Relaxed structures: amorphous SiO2/HfO2 with an oxide layer of 75% Cs and 25% Pa

Each slab has the added oxide between SiO2 below and HfO2 above. Learned potentials melted, quenched and relaxed it. DFT then relaxed only its middle, for up to 12 steps.

A slab (Cs6Hf24O104Pa2Si24), relaxed in r2SCAN:
160
Lattice="10.5 0 0 0 10.5 0 0 0 30" pbc="T T F"
O 1.021 2.878 5.182
O 8.848 3.365 5.162
O 9.662 0.844 5.312
O 3.728 3.622 5.347
O 8.934 8.699 5.309
O 1.872 5.429 5.369
O 8.555 5.945 5.391
O 5.6 1.878 5.65
O 6.349 4.383 5.644
Si 10.038 2.383 5.702
Si 2.183 3.877 5.777
Si 7.954 4.515 5.908
O 3.03 7.819 5.996
Si 8.817 10.15 6.044
Si 5.149 3.364 6.096
Si 9.135 7.288 6.111
O 4.617 9.996 6.165
O 7.244 10.468 6.161
Si 1.817 6.752 6.324
O 0.26 7.228 6.288
Si 5.798 0.552 6.541
Si 4.233 8.568 6.831
O 5.679 7.827 7.026
O 10.024 2.492 7.33
O 2.139 3.711 7.398
O 8.171 4.303 7.523
O 8.223 7.359 7.47
O 9.385 9.998 7.545
O 4.959 3.397 7.723
O 2.187 6.271 7.835
O 5.723 0.973 8.123
Si 6.803 7.678 8.195
Si 9.48 3.697 8.272
O 3.749 8.803 8.345
O 1.15 9.013 8.343
O 0.044 4.913 8.374
Si 1.66 4.864 8.431
Si 10.202 9.527 8.827
Si 5.528 2.384 8.879
O 6.353 6.365 9.081
O 6.97 8.892 9.252
Si 2.459 8.771 9.362
O 10.441 0.478 9.548
O 6.968 2.582 9.605
O 9.27 3.414 9.822
O 9.467 8.507 9.849
O 2.102 4.614 9.944
O 4.573 2.509 10.129
O 2.186 1.884 10.328
O 2.783 7.499 10.299
Si 1.132 0.72 10.576
Si 7.886 3.374 10.64
Si 7.967 8.734 10.572
O 2.05 9.862 10.56
Si 6.405 6.176 10.688
O 7.105 4.73 11.092
O 7.488 7.269 11.246
Si 3.536 2.095 11.286
O 4.931 6.279 11.363
Si 1.983 4.439 11.547
Si 3.46 7.017 11.725
O 8.047 9.814 11.681
O 0.353 1.185 11.963
O 8.515 2.727 12.02
O 0.494 3.892 12.03
O 3.124 3.457 12.109
O 2.318 5.879 12.198
O 3.987 1.008 12.307
Si 10.119 2.564 12.435
O 3.579 8.054 12.891
Cs 10.236 7.339 13.073
Cs 6.505 0.42 13.502
Cs 2.097 10.306 13.945
O 10 2.46 14.031
Cs 7.394 4.539 14.352
Si 10.192 2.233 15.619
Cs 4.307 8.047 15.625
O 9.908 5.36 15.877
O 10.308 0.673 15.955
O 9.777 8.476 16.096
O 1.004 3.005 16.163
O 8.874 2.857 16.359
O 7.288 6.415 16.515
Cs 3.897 2.71 16.722
Hf 9.184 6.786 16.994
O 1.87 9.473 17.229
O 6.924 0.815 17.267
Hf 10.455 9.818 17.372
Hf 0.346 4.404 17.462
O 0.926 6.395 17.607
O 4.136 5.936 17.656
O 6.384 4.019 17.938
O 6.26 8.339 17.902
Hf 6.028 6.04 18.046
Pa 7.786 2.521 18.222
O 9.153 5.283 18.541
O 2.235 4.281 18.625
O 9.192 8.356 18.642
O 8.999 0.662 18.698
O 3.95 0.658 18.839
Pa 7.239 9.77 18.812
O 10.024 3.023 18.856
Hf 2.413 6.479 18.877
O 3.733 8.077 18.972
Hf 2.572 9.756 19.122
O 0.861 0.251 19.344
O 6.577 1.406 19.741
O 1.308 8.104 19.815
O 6.162 6.554 19.949
O 0.896 5.561 20.344
Hf 10.11 1.268 20.496
Hf 9.724 4.48 20.467
Hf 9.979 7.903 20.524
O 5.969 9.498 20.524
Hf 4.828 0.906 20.584
Hf 2.386 4.062 20.594
Hf 4.837 7.778 20.619
O 3.409 6.083 20.865
O 3.689 2.593 21.012
O 8.672 2.715 20.977
O 0.863 2.859 20.959
O 8.879 6.264 21.046
O 9.089 9.706 20.974
O 3.489 9.754 21.062
O 4.784 0.927 22.694
O 10.031 0.924 22.674
O 4.782 4.425 22.693
O 10.031 4.419 22.678
O 4.784 7.921 22.692
O 10.032 7.924 22.676
O 2.256 0.923 22.881
O 7.503 0.92 22.878
O 2.257 4.419 22.884
O 7.502 4.421 22.871
O 2.258 7.924 22.883
O 7.503 7.92 22.868
Hf 3.374 2.671 23.179
Hf 8.62 2.671 23.156
Hf 3.375 6.172 23.176
Hf 8.622 6.17 23.156
Hf 3.372 9.674 23.175
Hf 8.62 9.67 23.155
Hf 0.779 0.92 24.264
Hf 6.039 0.919 24.275
Hf 0.783 4.418 24.266
Hf 6.039 4.42 24.273
Hf 0.783 7.921 24.264
Hf 6.041 7.918 24.271
O 9.989 2.67 24.631
O 9.99 6.172 24.63
O 4.743 9.674 24.648
O 9.987 9.676 24.63
O 1.931 2.668 24.7
O 4.745 2.675 24.653
O 7.187 2.672 24.689
O 1.93 6.171 24.693
O 4.743 6.172 24.652
O 7.188 6.171 24.687
O 1.929 9.671 24.697
O 7.187 9.665 24.689

A slab (Cs6Hf24O104Pa2Si24), relaxed in r2SCAN:
160
Lattice="10.5 0 0 0 10.5 0 0 0 31" pbc="T T F"
O 0.058 4.29 5.488
O 0.013 8.662 5.48
O 9.067 2.102 5.597
O 8.322 10.027 5.559
O 1.52 6.485 5.731
O 8.272 7.332 5.754
O 2.578 8.879 5.82
O 6.614 1.457 5.878
O 2.605 4.09 5.853
O 8.034 4.657 5.95
Si 9.034 8.709 6.13
Si 8.101 0.973 6.233
Si 9.26 3.594 6.157
Si 1.323 4.971 6.228
Si 1.286 8.006 6.208
O 4.821 10.1 6.243
O 4.25 2.17 6.337
O 4.728 7.453 6.374
Si 5.319 1.043 6.733
O 4.949 4.838 6.676
Si 3.943 8.838 6.67
Si 3.852 3.66 6.766
Si 8.076 6.075 6.757
Si 5.199 6.271 7.38
O 6.773 6.34 7.641
O 9.481 3.463 7.774
O 9.29 6.03 7.839
O 1.049 8.034 7.821
O 9.126 8.83 7.754
O 8.233 0.871 7.856
O 1.112 4.947 7.856
O 3.565 8.89 8.249
O 5.707 0.946 8.324
O 3.523 3.583 8.326
Si 10.117 4.784 8.478
O 4.507 6.543 8.828
Si 10.39 8.672 8.757
Si 7.152 0.854 9.075
O 1.491 1.993 9.102
Si 4.201 8.007 9.432
O 0.45 10.098 9.44
Si 2.725 2.988 9.544
O 5.716 8.502 9.55
O 7.438 2.175 9.999
O 9.918 7.816 10.04
O 7.631 10.079 9.958
O 10.053 4.695 10.053
Si 0.759 0.975 10.236
O 2.199 4.223 10.447
O 3.83 2.223 10.491
O 3.339 7.856 10.756
Si 6.56 9.127 10.753
O 9.857 1.506 10.985
Cs 5.906 5.269 11.253
Si 8.341 2.099 11.358
O 5.585 10.255 11.391
O 1.901 0.899 11.496
Si 9.74 4.763 11.63
Si 10.002 7.695 11.671
O 7.003 8.038 11.808
O 8.603 3.631 11.921
Si 3.281 1.772 11.954
Si 2.115 4.441 12.049
O 9.232 6.245 12.003
O 1.069 7.552 12.009
Si 2.684 7.466 12.223
O 2.906 5.797 12.418
O 7.323 1.462 12.479
O 0.555 4.422 12.507
O 9.336 8.814 12.599
O 2.768 3.118 12.739
Si 5.962 0.496 12.773
O 4.468 1.252 12.944
O 3.23 8.311 13.414
O 6.363 10 13.944
O 6.626 6.375 13.996
Pa 7.632 8.021 14.011
Cs 1.025 10.279 14.18
O 9.338 7.216 14.912
Cs 7.776 3.922 15.291
Cs 4.005 6.016 15.283
O 4.628 3.505 15.458
Cs 4.254 9.354 16.029
O 1.159 8.19 16.226
O 6.323 1.288 16.373
O 7.314 7.88 16.437
O 8.971 10.081 16.579
Hf 4.636 2.195 16.754
Pa 9.827 8.089 16.844
O 2.91 1.185 17.043
Cs 1.268 4.25 17.122
Hf 7.626 0.555 17.694
O 0.413 1.865 18.238
O 5.691 5.743 18.31
O 8.217 5.777 18.291
O 0.286 6.684 18.343
Hf 6.854 7.475 18.288
O 8.019 2.631 18.352
O 3.106 6.402 18.378
O 6.272 9.697 18.432
O 5.074 2.98 18.522
O 0.586 9.397 18.506
Hf 1.832 0.585 18.658
Hf 7.006 4.284 18.939
O 3.237 9.427 18.945
Hf 1.904 7.774 19.099
O 8.616 8.083 19.154
O 8.707 0.447 19.395
O 10.247 4.24 19.596
Hf 9.791 2.305 19.813
O 5.496 7.733 19.922
Hf 4.284 5.962 19.963
Hf 9.559 6.083 20.007
O 2.857 1.548 20.134
Hf 4.928 9.641 20.098
Hf 9.793 9.489 20.198
Hf 4.465 2.635 20.39
O 5.73 1.012 20.54
O 5.618 4.305 20.483
O 0.62 0.484 20.551
O 3.072 4.347 20.633
O 0.423 7.819 20.638
O 7.942 4.775 20.674
O 2.872 7.254 20.836
O 8.542 2.041 21.525
O 0.593 2.615 21.697
O 3.599 10.084 21.721
O 0.314 5.703 21.819
O 8.6 6.874 21.898
O 5.183 6.088 22.015
O 8.772 9.704 21.954
O 6.088 9.462 22.096
Hf 1.977 0.911 22.296
Hf 1.691 4.257 22.26
Hf 6.675 4.569 22.281
Hf 7.117 0.808 22.363
O 5.98 2.647 22.436
Hf 1.583 7.518 22.517
O 1.125 9.487 22.632
O 3.004 2.807 22.787
Hf 7.255 7.991 23.043
Hf 9.674 2.493 23.206
O 8.308 3.988 23.328
O 2.619 5.713 23.266
Hf 9.463 5.8 23.423
Hf 4.463 9.627 23.499
O 7.185 6.064 23.73
O 3.166 8.041 23.725
Hf 9.848 9.771 23.665
O 0.495 1.043 23.816
O 0.271 4.181 23.849
Hf 4.473 6.301 23.829
O 8.497 0.949 23.872
Hf 4.59 2.398 23.869
O 0.046 7.46 23.909
O 3.268 0.69 24.029
O 5.781 0.708 23.989
O 4.92 4.348 24.344
O 5.551 8.014 24.262
O 8.314 8.749 24.436

A slab (Cs6Hf24O104Pa2Si24), relaxed in r2SCAN:
160
Lattice="10.5 0 0 0 10.5 0 0 0 30" pbc="T T F"
O 4.976 3.59 5.104
O 7.311 4.863 5.156
O 5.118 6.359 5.165
O 6.064 8.851 5.217
O 5.819 0.955 5.306
O 8.28 0.032 5.437
O 8.697 2.614 5.41
O 0.345 1.408 5.483
O 3.318 1.573 5.583
Si 5.746 4.946 5.621
O 3.46 8.271 5.82
Si 6.719 10.214 5.841
Si 4.845 2.131 5.856
O 9.864 5.05 5.914
Si 5.002 7.804 5.894
Si 9.296 1.217 5.987
Si 8.514 4.124 5.968
Si 1.825 1.175 6.161
O 1.703 10.051 6.166
O 1.164 7.209 6.372
Si 2.095 8.552 6.646
Si 0.31 5.913 6.946
O 5.679 4.941 7.253
O 1.847 2.175 7.449
O 5.481 2.404 7.366
O 7.958 3.794 7.465
O 5.318 7.782 7.494
O 6.62 9.999 7.479
O 9.252 0.925 7.616
O 1.253 4.799 7.678
Si 6.4 3.652 7.937
O 9.771 6.56 7.971
O 2.117 8.838 8.245
Si 1.799 3.466 8.427
Si 5.643 9.071 8.428
O 8.858 8.914 8.645
O 4.357 10.012 8.746
Si 9.008 0.037 8.931
O 3.138 3.875 9.248
Si 9.514 7.518 9.218
Si 2.894 9.694 9.379
O 6.534 3.727 9.5
O 0.811 2.79 9.629
O 10.363 0.223 9.79
O 2.39 0.667 9.841
O 7.831 0.754 9.812
O 6.121 8.653 9.91
O 0.4 7.565 10.046
O 8.397 6.773 10.103
Si 0.96 1.301 10.292
O 2.692 6.084 10.574
O 2.679 8.717 10.636
Si 3.214 4.517 10.785
Si 1.787 7.392 10.885
Si 6.331 3.94 11.06
O 4.837 4.525 11.233
Si 7.471 1.046 11.375
O 6.597 2.422 11.642
Si 7.99 6.526 11.632
Si 5.942 8.831 11.559
O 7.404 4.985 11.739
O 0.83 1.179 11.932
O 2.459 3.774 11.933
O 6.67 10.275 11.92
O 6.862 7.566 12.104
O 8.804 1.202 12.268
O 1.326 7.337 12.441
O 4.612 8.827 12.363
O 9.267 6.762 12.604
O 10.076 9.347 12.635
Si 10.139 0.459 12.842
Cs 3.825 1.228 12.901
Si 10.444 7.821 13.202
Cs 0.004 4.021 13.371
Cs 4.061 6.304 13.629
O 10.299 0.897 14.379
O 0.062 7.703 14.751
Cs 7.54 8.04 15.017
Hf 9.479 1.204 16.223
O 8.983 3.063 16.175
O 7.907 0.073 16.276
O 5.945 3.289 16.431
O 4.496 6.532 16.404
Cs 3.301 9.838 16.615
O 2.82 2.538 16.928
O 7.25 5.889 16.865
Cs 1.522 6.273 16.856
Hf 7.593 4.056 17.269
O 0.563 0.656 17.384
O 6.13 8.585 17.671
Hf 4.527 2.952 17.766
Pa 5.492 6.549 18.053
Hf 7.073 10.247 18.129
O 5.637 1.174 18.343
O 0.574 3.967 18.292
O 8.669 1.08 18.543
O 3.759 4.681 18.63
Hf 1.569 2.289 18.656
O 3.775 7.82 18.722
O 8.723 8.798 18.769
O 6.223 4.245 18.861
O 8.715 4.637 19.041
Hf 10.346 10.082 19.015
O 1.389 8.93 19.201
O 3.441 1.737 19.282
O 0.304 1.247 19.938
Hf 0.09 4.733 20.062
O 6.842 6.616 20.117
O 1.652 6.121 20.229
O 6.922 10.369 20.25
Hf 5.103 1.216 20.399
O 1.616 3.47 20.491
Hf 7.43 4.507 20.509
Pa 2.86 8.104 20.456
Hf 8.576 1.355 20.588
O 6.908 2.502 20.629
Hf 3.227 4.637 20.557
Hf 8.175 8.05 20.569
O 9.418 6.515 20.998
O 9.413 9.891 21.019
O 4.195 9.96 21.022
O 4.453 3.104 21.14
O 9.34 3.271 21.072
O 4.155 6.467 21.081
O 2.939 1.258 22.721
O 8.19 1.254 22.72
O 2.941 4.75 22.716
O 8.188 4.755 22.716
O 2.938 8.267 22.713
O 8.187 8.266 22.712
O 0.214 1.256 22.919
O 5.464 1.252 22.91
O 5.462 4.749 22.917
O 0.211 4.753 22.913
O 0.212 8.257 22.91
O 5.461 8.252 22.913
Hf 4.346 2.999 23.207
Hf 9.598 3.002 23.208
Hf 4.351 6.501 23.203
Hf 9.599 6.506 23.2
Hf 4.345 10.003 23.202
Hf 9.595 10.006 23.204
Hf 6.929 1.25 24.302
Hf 1.682 1.254 24.307
Hf 6.934 4.749 24.301
Hf 1.684 4.753 24.299
Hf 1.683 8.257 24.297
Hf 6.934 8.254 24.299
O 0.533 3.007 24.733
O 2.974 3.004 24.679
O 5.781 2.998 24.732
O 8.221 3.005 24.676
O 0.536 6.505 24.722
O 2.975 6.506 24.669
O 5.787 6.501 24.728
O 8.226 6.507 24.669
O 0.53 10.003 24.731
O 2.972 10.006 24.675
O 5.778 10.003 24.728
O 8.221 10.002 24.677

A slab (Cs6Hf24O104Pa2Si24), relaxed in r2SCAN:
160
Lattice="10.5 0 0 0 10.5 0 0 0 31" pbc="T T F"
O 4.485 0.013 5.082
O 4.401 7.62 5.144
O 4.502 2.638 5.628
O 2.312 8.982 5.722
Si 3.951 9.093 5.681
O 3.802 5.15 5.824
Si 5.057 1.201 6.079
O 6.688 1.162 6.244
Si 4.222 6.594 6.425
O 2.048 3.235 6.456
Si 3.596 3.694 6.472
O 0.42 6.954 6.859
Si 1.615 8.083 6.931
O 8.996 0.065 7.131
O 10.227 4.294 7.081
O 4.698 9.013 7.144
O 5.656 6.439 7.168
O 2.917 7.122 7.34
O 8.428 6.353 7.357
Si 7.608 0.792 7.56
O 4.47 0.941 7.596
Si 0.862 3.185 7.556
Si 9.959 5.845 7.598
O 0.477 1.61 7.739
O 0.916 9.347 7.732
Si 10.395 0.1 7.993
O 4.059 3.789 8.02
Si 6.963 6.134 8.06
Si 5.059 10.08 8.292
O 8.03 2.126 8.431
O 6.933 4.547 8.35
O 6.671 10.283 8.459
O 1.39 3.783 8.983
O 10.224 5.762 9.21
Si 7.162 3.241 9.265
O 6.921 7.036 9.4
O 5.75 2.506 9.549
Si 4.234 3.064 9.46
O 9.92 10.425 9.532
O 4.369 9.561 9.607
Si 1.037 5.08 9.922
O 2.088 6.338 10.026
O 3.355 1.814 10.084
O 4.066 4.273 10.535
O 7.706 3.733 10.718
O 0.892 8.617 10.654
O 8.688 8.411 10.835
Si 9.973 9.394 10.774
Si 7.332 7.52 10.898
Si 4.607 9.134 11.134
Si 1.953 7.509 11.155
O 0.878 4.568 11.441
O 6.036 8.421 11.386
O 3.42 8.107 11.498
Si 3.385 1.308 11.645
O 7.574 6.178 11.796
O 4.354 0.023 11.948
O 1.888 0.974 12.144
Si 4.238 4.107 12.136
Si 7.339 4.58 12.072
O 9.993 10.301 12.118
O 3.998 2.532 12.531
O 5.756 4.5 12.534
O 1.403 6.885 12.536
Si 1.447 5.264 12.839
Si 0.46 0.879 12.921
O 3.122 4.968 12.915
O 10.275 2.337 13.044
O 8.181 3.958 13.3
O 7.652 8.515 13.792
O 8.059 1.257 13.852
Si 8.929 2.624 13.957
O 0.742 4.861 14.154
O 0.511 0.235 14.385
Cs 5.056 7.481 14.475
Pa 8.847 9.754 14.633
Cs 2.332 2.936 15.296
O 9.184 2.88 15.539
O 9.901 8.613 16.025
Cs 5.926 1.982 16.075
O 5.029 9.859 16.491
O 8.474 0.284 16.559
Cs 1.127 6.312 16.552
Cs 2.142 9.843 16.715
Cs 7.946 5.43 16.765
O 7.376 8.204 17.032
Hf 9.478 1.913 17.378
O 4.502 7.051 17.418
O 0.762 2.595 17.59
Hf 9.036 9.079 17.862
O 2.768 4.571 17.993
Pa 5.66 8.869 18.08
O 5.792 4.423 18.374
O 10.131 0.235 18.541
O 8.336 2.875 18.665
Hf 4.208 5.668 18.832
O 10.344 7.886 18.772
O 2.209 1.126 19.14
O 5.722 1.112 19.195
Hf 1.864 3.284 19.209
O 0.099 4.615 19.283
O 3.858 9.511 19.268
O 7.6 9.479 19.314
O 3.899 2.895 19.583
Hf 5.978 3.071 19.809
O 8.227 6.338 19.855
O 5.427 7.375 19.873
O 2.746 6.596 19.983
Hf 10.132 6.425 20.137
Hf 0.823 0.124 20.217
Hf 3.99 0.889 20.216
Hf 9.112 3.402 20.514
O 0.117 2.029 20.811
Hf 3.601 8.169 20.816
O 4.933 4.963 20.938
O 7.292 4.16 21.009
Hf 6.684 6.246 21.147
O 1.684 8.922 21.094
O 7.717 1.691 21.207
Hf 7.876 10.076 21.212
O 2.155 3.643 21.398
O 9.794 9.953 21.438
O 9.912 4.9 21.611
O 2.317 0.783 21.677
O 5.037 2.258 21.701
O 4.548 10.089 21.816
O 7.565 8.13 21.945
O 10.274 7.288 22.095
Hf 3.902 3.999 22.446
O 4.461 7.388 22.441
Hf 1.252 2.197 22.693
Hf 0.685 9.05 23.015
Hf 6.551 2.141 23.061
Hf 0.779 5.628 23.054
O 7.189 5.886 23.074
O 7.372 0.052 23.163
O 2.827 5.423 23.308
Hf 3.73 0.332 23.543
O 0.42 3.756 23.589
Hf 8.593 7.375 23.624
O 0.379 0.588 23.685
O 2.978 2.26 23.715
O 5.612 3.884 23.817
O 2.445 9.387 23.846
O 8.4 2.463 23.881
O 1.358 7.298 24.094
Hf 3.45 7.456 24.098
O 9.535 9.054 24.241
O 9.656 5.797 24.33
O 5.447 1.074 24.367
Hf 9.168 0.713 24.801
Hf 6.254 5.597 24.84
O 4.567 9.188 24.798
Hf 6.486 9.639 24.78
Hf 9.293 3.839 25.015
O 7.052 7.667 24.95
O 4.5 6.328 25.342
O 7.638 4.598 25.814
O 9.891 2.184 25.92
O 7.726 0.02 25.97

A slab (Cs6Hf24O104Pa2Si24), relaxed in r2SCAN:
160
Lattice="10.5 0 0 0 10.5 0 0 0 30" pbc="T T F"
O 0.985 2.749 5.048
O 1.237 5.369 5.175
O 4.037 5.784 5.246
O 2.121 0.061 5.422
O 10.129 0.573 5.423
O 2.299 7.861 5.4
O 9.185 4.072 5.631
Si 0.334 4.105 5.746
O 6.572 4.59 5.734
Si 2.515 6.272 5.723
O 8.583 8.67 5.728
Si 1.067 1.28 5.758
O 7.373 2.01 5.81
O 6.233 7.219 5.794
Si 5.492 5.781 6.06
Si 7.741 3.559 6.262
Si 1.964 9.177 6.297
Si 9.562 9.841 6.336
O 6.373 9.893 6.267
Si 7.108 8.425 6.427
Si 7.122 0.737 6.825
O 0.416 9.106 6.848
O 1.441 1.63 7.327
O 0.587 4.054 7.346
O 2.531 6.176 7.341
O 8.574 0.166 7.353
O 5.068 5.57 7.62
O 2.905 9.26 7.623
O 7.752 3.458 7.918
O 3.155 3.699 7.891
O 7.347 8.009 7.986
O 6.284 1.317 8.082
Si 1.657 3.068 8.063
Si 3.575 5.255 8.175
Si 6.828 2.628 8.977
Si 2.659 8.96 9.165
O 5.495 3.406 9.483
Si 7.752 7.877 9.53
O 9.375 8.038 9.516
O 1.437 2.88 9.671
O 1.471 7.941 9.694
O 3.685 5.357 9.785
O 4.077 8.515 9.808
O 2.32 10.425 9.784
O 7.019 6.495 10.03
O 7.789 2.459 10.24
Si 4.621 4.226 10.551
Si 0.086 8.155 10.575
O 7.225 8.881 10.655
Si 2.002 2.81 11.188
O 3.578 3.213 11.281
O 0.41 9.594 11.344
Si 1.869 10.318 11.325
Si 4.425 8.886 11.352
Si 6.328 6.428 11.506
O 5.518 5.024 11.627
O 5.351 10.184 11.611
O 8.059 0.462 11.714
Si 7.982 2.081 11.839
O 10.175 7.167 11.784
O 1.88 1.321 11.893
O 5.128 7.522 11.924
Si 6.955 9.838 11.979
O 2.968 9.307 12.067
O 1.22 3.804 12.181
O 9.547 2.373 12.317
O 7.523 6.59 12.567
O 9.426 4.916 12.709
O 6.907 2.61 12.835
Si 9.136 6.486 12.93
Si 10.296 3.614 13.009
O 7.034 9.346 13.467
Cs 2.133 6.28 13.79
Cs 4.593 1.772 13.926
Cs 9.855 9.931 14.069
O 9.466 7.056 14.348
O 0.167 3.511 14.571
Cs 5.79 7.399 14.957
O 4.469 4.3 15.553
O 0.68 1.223 16.13
Hf 0.746 3.249 16.493
O 1.636 5.185 16.561
O 1.526 8.621 16.586
Cs 7.777 1.091 16.724
Cs 8.509 6.072 16.953
O 4.042 6.745 17.189
Pa 4.112 4.305 17.424
Hf 1.041 10.351 17.471
Hf 1.866 6.928 17.601
O 2.396 2.83 17.684
O 9.718 3.461 17.67
O 5.355 2.486 17.833
O 9.927 9.818 18.398
O 0.16 6.897 18.707
O 2.595 0.161 18.791
O 5.783 5.317 18.768
O 0.379 1.535 18.947
O 2.885 5.599 18.963
O 6.489 7.953 18.997
Hf 4.7 7.081 19.13
O 2.885 8.096 19.127
O 6.601 0.28 19.583
Hf 2.282 2.016 19.643
Hf 5.532 1.957 19.71
Hf 9.761 3.196 19.715
O 8.701 4.835 19.807
O 3.811 3.364 19.95
Hf 10.062 0.046 20.326
O 1.147 3.624 20.395
Hf 6.812 5.139 20.543
Hf 10.017 7.222 20.509
Hf 6.773 9.122 20.548
O 6.693 3.218 20.553
O 8.921 1.644 20.749
O 8.757 9.004 20.66
Pa 2.877 9.486 20.716
Hf 2.719 4.934 20.772
O 4.784 8.611 20.845
O 0.821 8.862 20.766
O 4.133 0.985 20.868
O 4.667 6.004 21.039
O 1.362 0.892 21.172
O 1.226 6.303 21.222
O 8.056 6.681 21.233
O 2.952 5.076 22.809
O 6.461 5.081 22.805
O 9.959 5.081 22.812
O 2.954 10.325 22.808
O 6.463 10.328 22.805
O 9.964 10.328 22.801
O 2.957 2.349 23.008
O 6.459 2.353 22.998
O 9.958 2.355 22.999
O 2.967 7.602 23.005
O 6.466 7.605 22.996
O 9.969 7.603 23.004
Hf 1.206 1.234 23.291
Hf 4.709 1.237 23.293
Hf 8.211 1.237 23.287
Hf 1.216 6.485 23.298
Hf 4.716 6.488 23.291
Hf 8.215 6.488 23.292
Hf 2.958 3.82 24.393
Hf 6.461 3.822 24.387
Hf 9.958 3.821 24.393
Hf 2.967 9.07 24.393
Hf 6.468 9.07 24.388
Hf 9.969 9.073 24.389
O 1.204 2.668 24.82
O 4.712 2.672 24.818
O 8.207 2.671 24.815
O 1.21 5.11 24.77
O 4.708 5.112 24.759
O 8.207 5.113 24.765
O 1.22 7.918 24.825
O 4.722 7.92 24.82
O 8.215 7.921 24.817
O 1.21 10.359 24.762
O 4.712 10.361 24.761
O 8.22 10.361 24.756

A slab (Cs6Hf24O104Pa2Si24), relaxed in r2SCAN:
160
Lattice="10.5 0 0 0 10.5 0 0 0 30" pbc="T T F"
O 3.092 10.142 5.136
O 5.09 1.649 5.154
O 2.459 2.173 5.169
O 7.808 2.2 5.419
O 2.63 7.328 5.443
Si 3.602 1.123 5.639
O 10.441 2.784 5.734
O 6.095 4.151 5.68
O 2.141 4.635 5.827
O 9.418 0.23 5.897
Si 6.279 2.517 5.871
O 0.182 6.115 5.889
Si 3.26 8.761 5.987
Si 1.507 3.139 6.066
Si 9.194 1.832 6.195
Si 1.749 6.162 6.219
O 4.846 8.746 6.21
O 8.343 5.433 6.326
O 9.32 8.074 6.454
O 6.265 6.781 6.626
Si 6.777 5.261 6.671
O 7.219 9.412 6.749
Si 9.443 6.507 6.825
Si 8.832 9.543 6.85
Si 6.088 8.315 7.116
O 3.617 1.126 7.27
O 6.202 2.205 7.47
O 2.619 8.9 7.464
O 1.699 2.822 7.661
O 8.988 1.961 7.82
O 1.749 6.509 7.827
O 6.53 4.688 8.171
Si 3.077 2.262 8.297
O 9.324 9.931 8.348
O 4.138 3.494 8.397
Si 5.746 3.326 8.548
O 9.465 6.393 8.457
Si 2.61 7.685 8.539
O 5.972 8.357 8.749
O 3.969 6.852 8.853
Si 9.027 0.846 9.072
O 2.893 1.554 9.702
O 1.954 8.433 9.848
O 7.651 0.524 9.899
O 6.033 2.806 10.019
Si 5.118 7.738 10.029
Si 9.4 6.22 10.066
O 10.145 1.219 10.192
O 8.187 5.146 10.536
O 5.825 6.351 10.591
O 8.78 7.684 10.589
Cs 2.697 4.94 10.721
O 0.196 5.827 10.841
O 5.665 9.294 10.842
Si 6.84 10.34 11.124
Si 2.953 1.372 11.286
O 3.919 7.765 11.284
Si 2.636 8.727 11.29
Si 6.915 5.54 11.433
Si 5.748 2.641 11.584
O 3.071 10.291 11.605
Si 10.493 1.405 11.789
O 1.575 1.948 11.89
O 4.143 2.356 11.866
O 6.4 1.203 12.018
O 6.248 4.14 12.146
Si 8.359 7.969 12.109
O 7.742 9.479 12.219
O 1.692 8.307 12.54
O 0.1 10.41 12.508
O 9.614 2.387 12.621
O 7.44 6.651 12.579
O 9.622 8.009 13.13
Si 0.402 9.011 13.259
Cs 10.05 5.037 13.505
Cs 4.918 9.456 14.245
Cs 7.998 1.325 14.607
O 0.716 9.152 14.827
Cs 4.68 5.059 15.024
Cs 1.565 1.898 15.111
O 5.243 2.241 15.139
O 6.439 7.186 15.776
O 8.508 9.365 16.308
Hf 10.402 8.969 16.668
O 3.386 0.421 16.843
O 9.637 6.998 16.75
O 6.41 0.335 16.928
Hf 4.888 1.75 16.903
O 0.609 0.22 17.191
O 3.582 3.389 17.186
Pa 7.672 7.466 17.204
O 4.224 6.321 18.34
Hf 2.21 0.231 18.424
Pa 7.72 0.323 18.488
O 9.011 1.904 18.509
O 1.231 8.645 18.467
O 1.209 2.166 18.646
O 6.214 2.226 18.564
O 6.911 5.653 18.645
O 9.158 8.966 18.592
O 6.527 8.822 18.697
O 1.734 5.482 18.758
Hf 2.638 3.549 18.851
Hf 2.755 7.409 19.132
O 3.672 9.281 19.198
O 3.608 1.619 19.367
O 9.445 4.075 20.049
Hf 5.149 5.688 19.975
Hf 10.278 1.988 20.057
O 9.411 6.822 20.107
Hf 5.266 2.242 20.247
O 4.114 3.997 20.164
Hf 7.998 5.426 20.242
Hf 5.328 8.892 20.248
Hf 10.364 9.018 20.159
Hf 0.462 5.467 20.275
O 9.153 0.231 20.402
O 1.183 0.167 20.484
O 6.168 0.288 20.591
O 4.04 7.235 20.686
O 1.348 7.335 20.724
O 1.352 3.68 20.753
O 6.606 3.948 20.776
O 6.611 7.098 20.788
O 0.064 2.016 22.364
O 5.313 2.011 22.376
O 0.059 5.511 22.365
O 5.309 5.506 22.378
O 0.061 9.013 22.366
O 5.31 9.002 22.378
O 2.593 2.01 22.56
O 7.841 2.009 22.57
O 2.588 5.515 22.562
O 7.835 5.506 22.578
O 2.59 9.013 22.562
O 7.839 9.008 22.573
Hf 1.475 0.263 22.846
Hf 1.475 3.762 22.844
Hf 1.474 7.263 22.846
Hf 6.727 0.258 22.86
Hf 6.724 3.756 22.865
Hf 6.724 7.257 22.864
Hf 4.059 2.009 23.957
Hf 9.316 2.01 23.955
Hf 4.057 5.51 23.959
Hf 9.316 5.507 23.957
Hf 4.058 9.009 23.959
Hf 9.314 9.009 23.956
O 0.109 0.265 24.321
O 5.354 0.259 24.327
O 0.111 3.762 24.322
O 5.354 3.756 24.337
O 0.11 7.26 24.323
O 5.355 7.255 24.337
O 2.911 0.261 24.381
O 8.168 0.26 24.386
O 2.912 3.761 24.373
O 8.169 3.756 24.39
O 2.912 7.263 24.378
O 8.17 7.26 24.386
